Relaxed surfaces of Hf3Sc4N8 (I4/mmm)

Miller indices refer to the conventional cell with roughly a = 6.4 Å, c = 9.0 Å. A slab's termination, or an adsorbate's site, needn't be the most stable one. Unless it was free, the lattice is the bulk crystal's, which may come from another functional.

A (001) slab (9 Hf, 24 N and 12 Sc atoms), relaxed in r2SCAN with the first 15 atoms held:
45
Lattice="6.3327 0 0 0 6.3327 0 0 0 26.4733" pbc="T T F"
N 3.166 3.166 12.038
N 3.166 0 12.167
Sc 1.583 1.583 12.167
Sc 4.75 1.583 12.167
N 0 3.166 12.167
Sc 1.583 4.75 12.167
Sc 4.75 4.75 12.167
N 0 0 12.296
Hf 0 0 14.436
Hf 3.166 0 14.436
N 1.527 1.527 14.436
N 4.806 1.527 14.436
Hf 0 3.166 14.436
N 1.527 4.806 14.436
N 4.806 4.806 14.436
N 0 0 7.319
N 3.166 3.166 7.611
Sc 1.543 1.543 7.682
Sc 4.789 1.543 7.682
Sc 1.543 4.789 7.682
Sc 4.789 4.789 7.682
N 3.166 0 7.793
N 0 3.166 7.793
Hf 3.166 0 9.877
N 1.645 1.645 9.876
N 4.688 1.645 9.876
Hf 0 3.166 9.877
Hf 3.166 3.166 9.902
N 1.645 4.688 9.876
N 4.688 4.688 9.876
N 0 0 16.561
N 3.166 0 16.75
Sc 1.569 1.569 16.722
Sc 4.764 1.569 16.722
N 0 3.166 16.75
Sc 1.569 4.764 16.722
Sc 4.764 4.764 16.722
N 3.166 3.166 16.848
Hf 3.166 0 18.912
N 1.659 1.659 18.901
N 4.673 1.659 18.901
Hf 0 3.166 18.912
Hf 3.166 3.166 18.872
N 1.659 4.673 18.901
N 4.673 4.673 18.901

A (110) slab (9 Hf, 24 N and 12 Sc atoms), relaxed in r2SCAN with the first 15 atoms held:
45
Lattice="6.3751 0 0 -0.0846 6.3746 0 0 0 26.2746" pbc="T T F"
N 3.145 3.187 11.978
N 0 0 12.138
N 3.188 0 12.058
Hf 1.573 1.594 12.058
Sc 4.76 1.594 12.058
N -0.042 3.187 12.058
Sc 1.53 4.781 12.058
Hf 4.718 4.781 12.058
Hf 0 0 14.297
Sc 3.188 0 14.297
N 1.517 1.537 14.297
N 4.852 1.503 14.297
Sc -0.042 3.187 14.297
N 4.774 4.838 14.297
N 1.439 4.872 14.297
N 0 0 7.334
N 3.145 3.187 7.535
N 3.188 0 7.633
N -0.042 3.187 7.633
Hf 1.502 1.522 7.692
Sc 4.755 1.598 7.663
Sc 1.535 4.776 7.663
Hf 4.788 4.852 7.692
N 1.623 1.645 9.736
N 4.667 4.73 9.736
Sc 3.188 0 9.823
N 4.662 1.69 9.754
Sc -0.042 3.187 9.823
Hf 3.145 3.187 9.829
N 1.628 4.684 9.754
N 0 0 16.435
N 3.188 0 16.56
Hf 1.56 1.581 16.609
Sc 4.761 1.593 16.574
N -0.042 3.187 16.56
Sc 1.53 4.781 16.574
Hf 4.731 4.794 16.609
N 3.145 3.187 16.672
N 1.653 1.675 18.657
N 4.637 4.699 18.657
Sc 3.188 0 18.82
N 4.639 1.713 18.757
Sc -0.042 3.187 18.82
Hf 3.145 3.187 18.764
N 1.651 4.661 18.757
